Relaxed structures from a DFT study of an O vacancy near the interface of amorphous Al2O3 on amorphous InGaZnO4

They can include metastable forms and reference structures, such as a clean host or a free molecule. Learned potentials proposed many of the starting structures, and made any amorphous part.

A periodic cell (Al104Ga40In40O315Zn40, charge +2), relaxed in HSE06:
539
Lattice="11 11 0 -11 11 0 0 0 25.6374" pbc="T T T"
O 7.59 9.427 0.211
O -3.354 9.473 0.236
O 0.273 9.911 0.232
O 0.31 20.873 0.238
Ga -2.662 3.787 0.326
Ga -2.712 14.801 0.294
In 2.523 3.914 0.503
In 2.604 14.953 0.499
O 5.668 7.118 0.634
O -5.268 7.196 0.702
Zn 7.006 11.241 0.669
Zn 3.56 11.543 0.671
Zn -7.41 11.461 0.779
Zn -3.692 11.249 1.008
In -1.551 20.093 1.011
Ga -5.294 5.303 1.107
O -1.977 5.356 1.094
In -7.404 7.502 1.125
In 3.55 7.49 1.06
O 1.385 7.737 1.12
In -1.538 9.032 1.061
O -5.232 14.218 1.147
Ga -5.377 16.246 1.107
O -2.035 16.355 1.053
O 1.396 18.666 1.124
In -0.012 6.135 1.169
O 5.812 14.223 1.186
In -0.036 17.118 1.154
O 3.78 5.367 1.281
O 3.848 16.392 1.329
O -1.985 13.66 1.539
O -1.921 2.711 1.641
Zn -0.021 2.864 1.617
O -7.682 9.709 1.596
O 3.348 9.806 1.579
O -7.905 13.175 1.647
O 3.037 13.199 1.629
Zn -0.052 13.888 1.59
O 0.423 0.953 1.718
O 0.37 11.968 1.701
Zn -9.554 9.612 1.844
Zn 1.471 9.658 1.827
O -5.458 11.324 1.94
O 0.929 4.446 2.181
O 0.874 15.461 2.201
O 5.848 11.284 2.323
O 8.807 10.582 2.437
O -1.35 7.538 2.549
O -2.246 10.611 2.46
Ga -5.317 13.048 2.512
O -1.315 18.537 2.497
Ga 5.818 13.107 2.573
O -4.596 5.574 2.896
Zn -2.552 5.784 2.925
O -4.642 16.529 2.858
Zn -2.564 16.826 2.926
O -6.646 7.707 3.138
O 4.288 7.688 3.054
Ga -0.637 11.321 3.067
Ga 10.374 11.297 3.06
In -6.648 9.885 3.428
Ga -8.172 12.988 3.435
Ga 2.849 13.014 3.431
Zn -2.149 2.872 3.548
O 0.367 9.728 3.473
In 4.275 9.867 3.46
Zn -2.257 13.819 3.469
O 0.408 20.728 3.503
O 1.078 6.692 3.66
O -3.913 12.873 3.712
O 1.097 17.714 3.746
O 7.163 13.064 3.829
O -6.412 13.629 3.903
O 4.597 13.667 3.875
Ga -0.234 18.97 3.942
Ga 1.368 4.847 3.951
Ga -0.234 7.945 3.963
Zn -6 15.639 4.008
Zn 4.992 15.703 4.005
Ga 1.318 15.854 3.992
In 7.376 10.906 4.104
O -8.056 11.306 4.09
O 2.896 11.33 4.114
In 6.014 7.314 4.248
O -1.775 15.503 4.207
O -1.716 4.573 4.281
Zn 2.885 7.098 4.255
In -4.914 7.398 4.327
O -4.815 9.49 4.276
Zn 2.927 18.104 4.33
O 1.648 2.978 4.373
O 6.032 9.368 4.393
O -1.01 12.483 4.406
O 1.629 13.973 4.366
O -0.883 1.455 4.468
In -3.378 10.959 4.455
O 3.217 5.165 4.565
O 3.189 16.157 4.587
O -3.092 17.895 4.938
Zn 1.595 10.148 5.001
Zn -9.347 10.157 5.017
O -3.076 6.972 5.114
O 2.978 8.808 5.122
O -7.97 8.836 5.162
O 8.756 10.07 5.462
Ga -5.331 13.355 5.531
Ga 5.7 13.399 5.49
O -4.818 15.142 5.516
O 6.155 15.206 5.547
Zn 0.058 13.759 5.612
Zn 0.115 2.955 5.671
O -0.364 19.114 5.738
O 0.851 4.883 5.848
O -0.308 8.082 5.751
O -2.099 10.149 5.851
O 6.558 11.86 5.916
O 0.784 15.846 5.889
In -2.775 16.005 5.913
In -2.774 5.034 5.97
O 5.102 6.798 6.1
O -5.928 6.866 6.127
O -4.339 11.945 6.101
In 2.772 4.016 6.361
In 2.733 14.975 6.352
In 9.774 11.533 6.457
In -2.352 19.23 6.517
O -6.902 13.287 6.585
O 4.126 13.286 6.567
Zn 0.295 6.486 6.716
In -2.258 8.222 6.725
O -10.15 10.74 6.712
Zn 0.279 17.522 6.686
O 0.957 10.67 6.768
In 3.92 8.255 6.91
O -1.28 2.587 7.027
In -7.097 8.315 6.978
Zn 2.767 11.876 7.069
O -1.274 13.481 7.127
O 1.472 2.544 7.2
In -1.069 11.377 7.153
Zn -8.307 11.916 7.151
O 1.458 13.46 7.15
O 4.19 10.344 7.291
O -1.635 17.315 7.32
O -1.568 6.255 7.399
O -6.807 10.402 7.371
Zn -5.367 16.364 7.381
Zn 5.599 16.381 7.37
O 1.831 7.568 7.585
In 6.363 10.807 7.644
O 1.737 18.686 7.609
O -3.585 4.44 7.796
O 7.057 8.802 7.764
In -4.612 10.843 7.832
O -3.563 15.431 7.759
O -3.966 8.824 7.865
Ga 0.915 9.161 7.856
Ga 0.825 20.298 7.894
O 3.977 4.487 7.99
O 3.951 15.467 7.971
O 8.427 11.415 8.112
O -0.812 8.923 8.469
In -2.957 13.573 8.536
In 8.07 13.551 8.473
Ga -6.644 13.713 8.543
Ga 4.402 13.698 8.522
O -2.627 11.387 8.562
O 6.071 12.872 8.64
O -0.867 20.068 8.62
O -4.966 12.921 8.677
In 0.234 3.029 8.82
In 0.236 14.037 8.756
Zn -2.446 5.496 9.03
O 4.227 8.288 9.018
Zn -2.475 16.564 8.959
O -6.807 8.328 9.086
O 3.335 12.129 9.08
O -7.718 12.191 9.134
Ga 3.9 10.18 9.183
O -5.116 6.098 9.276
O 5.934 6.081 9.283
O 1.995 9.703 9.327
Ga -7.138 10.226 9.253
O -0.108 12 9.343
O -9.046 9.773 9.353
O -0.056 1.114 9.573
O -1.586 3.771 9.626
Zn 2.277 7.561 9.572
In 6.309 8.129 9.6
O -1.54 14.869 9.603
Zn 2.241 18.589 9.574
In -4.708 8.115 9.672
O 5.71 10.356 9.789
O -5.381 10.449 9.946
In 9.35 10.917 9.93
O 1.668 3.925 10.004
Zn 1.628 11.495 9.985
O 1.639 14.878 9.996
Ga -1.02 7.958 10.075
Ga -1.012 18.914 10.111
O -2.671 7.069 10.216
Zn -9.37 11.507 10.168
O -2.687 18.09 10.2
O 4.491 14.42 10.347
Ga 4.703 5.281 10.371
O 0.481 6.972 10.401
O -6.488 14.419 10.381
Ga 4.679 16.278 10.366
O 0.469 17.915 10.374
In -1.657 11.253 10.546
Zn 6.127 12.226 10.54
Zn -5.001 12.445 10.606
O 8.076 12.477 10.579
O -3.055 12.809 10.718
O 3.221 6.413 10.777
O 3.178 17.401 10.783
Ga 2.841 3.033 11.181
Ga 2.852 13.992 11.152
O -1.262 9.371 11.299
O -1.26 20.384 11.269
In 1.218 5.375 11.592
O 2.113 12.382 11.597
In 1.225 16.328 11.578
In -1.833 2.847 11.691
O -8.843 12.435 11.733
In -1.834 14.158 11.66
O 3.408 9.342 11.848
O -7.611 9.368 11.851
O -5.592 5.923 12.029
O 5.431 5.92 12.032
Zn -3.457 6.279 11.965
Ga -6.798 7.513 11.989
Ga 4.238 7.509 11.992
O -5.106 8.458 11.976
O 5.913 8.463 11.982
Zn -3.519 17.379 11.957
O -0.085 3.752 12.17
O 5.254 12.217 12.239
Zn -5.938 10.333 12.282
O -5.786 12.24 12.325
O -0.015 14.669 12.274
O -2.895 4.523 12.399
Zn 5.012 10.325 12.404
O 2.835 4.268 12.511
O -0.902 12.023 12.512
O 2.822 15.186 12.525
O -2.899 15.674 12.484
O -0.851 1.188 12.832
Ga 0.916 12.23 12.952
Ga -1.207 19.946 13.05
Ga 0.969 1.331 13.114
Ga -1.194 8.883 13.092
O -2.708 7.748 13.229
O -2.697 18.771 13.231
Ga 2.29 9.095 13.314
Ga -8.698 9.168 13.341
Zn 4.35 4.884 13.442
O 0.554 8.248 13.425
Zn 4.334 15.873 13.428
O 0.557 19.325 13.391
O 3.272 7.343 13.526
O 3.244 18.38 13.527
O 0.61 16.623 13.593
O 0.635 5.593 13.69
Ga 5.936 13.046 13.693
Ga -4.32 8.444 13.782
Ga 6.692 8.457 13.785
Ga -5.053 13.034 13.759
O -3.192 13.211 13.812
O 7.784 13.215 13.806
Al -0.006 4.004 13.914
O 1.52 10.742 13.861
O -9.472 10.795 13.955
O 5.862 14.849 14.037
Al -3.25 4.077 14.067
O -4.718 10.198 14.091
O 6.257 10.203 14.086
O -5.123 14.841 14.061
Al 0.089 15.006 14.065
Al -3.253 15.075 14.1
O 0.835 13.391 14.333
O 1.03 2.657 14.364
O -1.472 9.975 14.54
O 9.457 9.972 14.513
Al 0.679 18.003 14.581
Al 0.665 6.975 14.679
In -1.649 12.101 14.719
O -1.527 3.896 14.845
In 9.297 12.097 14.792
O -1.548 14.851 14.837
O -3.544 5.594 15.046
O -7.926 9.24 15.147
O 3.1 9.238 15.092
O -3.535 16.547 15.128
O -5.279 7.616 15.238
O 5.762 7.602 15.238
Al -7.378 7.511 15.331
Al 3.651 7.518 15.333
O 4.129 5.694 15.365
O 5.333 12.461 15.384
O 4.106 16.702 15.365
O -5.642 12.458 15.465
O -0.789 18.257 15.508
O -0.801 7.266 15.597
Al 1.938 10.454 15.608
Al -9.09 10.449 15.686
Al -4.764 10.931 15.695
Al 6.212 10.95 15.684
O 1.952 17.777 15.74
Al -5.184 5.691 15.826
O 1.987 6.777 15.786
O 3.068 14.404 15.835
O 3.079 3.393 15.928
Al -5.185 16.691 15.861
Al -1.198 19.983 15.92
Al -2.358 6.506 16.047
Al -1.175 9.008 16.023
O 0.683 15.261 15.959
Al -2.314 17.505 16.015
Al 1.372 2.543 16.133
Al 2.49 5.057 16.14
Al 1.409 13.511 16.064
Al 2.421 16.051 16.083
O -3.098 11.343 16.179
O 7.856 11.319 16.243
O -2.82 8.275 16.342
O -8.776 12.009 16.35
O 2.257 11.999 16.293
O -0.486 1.91 16.406
O 0.71 4.283 16.414
O 8.215 8.243 16.35
O 0.462 9.696 16.351
Al 4.606 13.767 16.418
O 0.392 20.668 16.37
O -0.464 12.913 16.517
Al -6.402 13.749 16.491
Al -1.126 14.645 16.644
Al -1.168 3.602 16.681
O -5.472 9.771 16.82
O 5.57 9.762 16.801
O -5.253 15.095 16.849
O 5.737 15.119 16.795
Al -4.496 8.218 16.928
Al 6.538 8.226 16.935
O -2.073 5.17 17.202
O 8.074 13.835 17.22
O -2.851 13.903 17.233
O -1.967 16.232 17.215
O -7.087 7.675 17.297
O 3.99 7.7 17.273
O -4.353 6.402 17.367
O -4.327 17.392 17.391
Al -3.713 4.346 17.623
Al -3.666 15.423 17.584
O -8.354 10.138 17.737
O 2.75 10.177 17.694
Al -2.963 12.221 17.694
Al -6.853 9.325 17.823
Al 4.219 9.343 17.84
Al 7.921 12.188 17.784
O 2.6 5.247 17.901
O 4.327 12.932 17.935
O 2.352 16.246 17.868
O -6.722 12.877 18.035
O 1.578 13.592 18.046
O 1.504 2.548 18.143
Al 0.993 9.605 18.057
Al 2.668 12.052 18.14
Al 0.875 20.551 18.07
Al -8.422 12.051 18.176
Al 2.744 6.93 18.299
Al 2.689 17.891 18.328
O -0.717 3.526 18.546
Al 1.117 4.358 18.49
O 1.37 7.975 18.539
O -0.564 14.64 18.484
O 1.267 18.888 18.547
O -0.808 9.133 18.555
O -4.369 11.59 18.559
Al -0.06 12.821 18.597
O -4.288 8.494 18.713
O 6.815 8.519 18.71
O 6.528 11.545 18.666
O -0.82 20.136 18.73
Al -0.121 1.86 18.79
O -10.257 11.19 18.791
O 0.897 11.22 18.809
O -1.619 11.882 18.759
O 9.309 11.929 18.839
Al 1.209 15.25 18.817
O 0.103 5.786 18.865
Al -3.792 6.781 19.147
Al -1.538 5.077 19.234
Al -3.751 17.815 19.151
O -3.53 4.768 19.337
O -2.061 6.863 19.349
Al -0.306 7.471 19.268
Al -5.578 12.626 19.344
O -3.498 15.792 19.309
Al -1.554 16.008 19.323
O -1.996 17.805 19.389
Al -0.322 18.494 19.419
Al 5.154 12.523 19.493
O -6.483 9.394 19.614
O 4.596 9.376 19.613
Al -1.498 10.355 19.638
O 0.224 16.715 19.622
Al -4.621 9.975 19.744
Al 9.572 10.453 19.74
Al 6.45 9.988 19.799
O 3.481 6.814 19.902
O 3.369 11.896 19.895
O 3.47 17.745 19.91
O -8.079 11.826 19.994
O 1.851 4.274 20.291
O 5.981 6.428 20.333
O -5.028 6.407 20.378
O 0.496 12.938 20.403
O -4.885 13.861 20.414
O 2.092 15.075 20.378
O -3.011 10.221 20.457
Al -9.785 11.211 20.535
O 6.021 13.814 20.486
O 0.499 1.865 20.607
O 8.085 10.177 20.571
Al -6.134 7.777 20.714
Al 4.855 7.795 20.705
Al 1.002 11.21 20.686
O -5.513 11.461 20.721
O 2.093 9.776 20.848
Al 6.193 15.634 20.825
Al -4.821 15.68 20.756
Al 2.933 5.519 20.943
Al 3.795 10.477 20.945
Al -7.226 10.569 20.925
O 5.615 11.365 20.892
O -1.201 4.712 20.953
O 0.126 7.504 20.989
O -8.885 9.736 21.037
O -1.373 15.467 20.989
Al 3.015 16.44 21.025
O -0.544 10.413 21.072
O 0.051 18.854 21.124
O -0.379 21.555 21.174
O 6.216 8.793 21.412
O -4.826 8.87 21.407
Al 1.379 3.054 21.477
O 4.367 4.606 21.498
Al 1.416 13.875 21.516
O 4.434 15.601 21.68
Al 0.048 16.523 21.652
Al 0.087 5.799 21.792
Al 1.684 8.192 21.754
Al -4.429 12.698 21.825
Al 1.86 19.077 21.835
Al 6.638 12.665 21.862
O 3.646 8.248 21.995
O 1.743 17.237 21.963
O 1.859 6.305 22.102
O -7.311 8.054 22.066
Al -3.381 9.63 22.074
Al 7.566 9.593 22.154
Al -0.425 20.179 22.21
O -3.773 4.875 22.33
O -2.781 13.294 22.311
O 8.291 13.362 22.305
O -3.853 15.86 22.305
Al -2.091 4.221 22.412
Al -2.232 15.095 22.444
O 1.03 11.538 22.499
O -8.248 13.423 22.515
O 0.518 4.013 22.648
O 2.793 13.416 22.551
O 0.515 14.914 22.596
O -7.054 10.902 22.696
O 3.9 10.891 22.764
O -1.939 9.088 22.943
Al -0.373 10.267 22.851
O -4.061 11.103 22.911
Al -6.858 14.53 22.86
O -2.006 19.762 22.859
O 6.992 11.046 23.035
Al 4.206 14.382 22.953
O -1.173 16.828 23.018
O -1.184 5.971 23.06
O -5.401 13.545 23.053
O 5.657 13.407 23.161
O 0.786 8.897 23.258
Al 2.512 11.815 23.316
O 0.893 19.738 23.28
O 4.95 6.335 23.589
Al 4.137 7.854 23.621
O -5.935 6.348 23.721
Al -1.698 7.482 23.741
Al -6.789 7.814 23.714
Al -5.604 10.703 23.695
Al -7.794 12.155 23.733
Al -4.488 16.7 23.728
Al -4.359 5.74 23.768
Al 5.367 10.771 23.76
Al -1.769 18.236 23.831
Al -2.342 12.662 23.921
Al 8.777 12.803 23.939
O -1.636 3.618 24.23
O -3.383 7.172 24.209
O 5.387 9.044 24.23
O -1.008 11.508 24.164
O -1.715 14.496 24.216
Al 0.156 3.98 24.341
O -5.583 9.064 24.277
Al 0.107 14.903 24.288
O -3.455 18.043 24.262
O 10.04 11.765 24.409
O -7.029 14.444 24.624
O 4.095 14.478 24.712
O 2.829 8.032 24.751
O -6.224 11.941 24.839
O 2.873 19.001 24.797
O -8.874 11.515 24.884
Al 1.048 8.396 24.996
O 2.148 11.501 24.961
Al -5.319 13.651 24.978
Al 1.079 19.378 25.034
Al 5.734 13.615 25.05
O -4.332 15.511 25.066
O -4.244 4.632 25.17
O 1.014 5.224 25.208
O -0.71 7.675 25.2
Al 6.557 8.171 25.237
O 5.215 11.774 25.227
O -3.614 12.79 25.174
O 7.509 12.988 25.202
O 1 16.09 25.211
O -0.724 18.619 25.194
Al -4.377 8.206 25.263
O 0.552 13.545 25.305
O 0.74 2.669 25.381
Al 0.456 0.755 25.459
Al 0.445 11.732 25.485
